Relaxed crystal structures

K4CdAs2 (R-3m), relaxed in r2SCAN+rVV10:
{"group": "R-3m", "cell": {"a": 5.74, "c": 27.667}, "sites": [["K", "6c", 0, 0, 0.208], ["K", "6c", 0, 0, 0.391], ["Cd", "3a", 0, 0, 0], ["As", "6c", 0, 0, 0.0895]]}
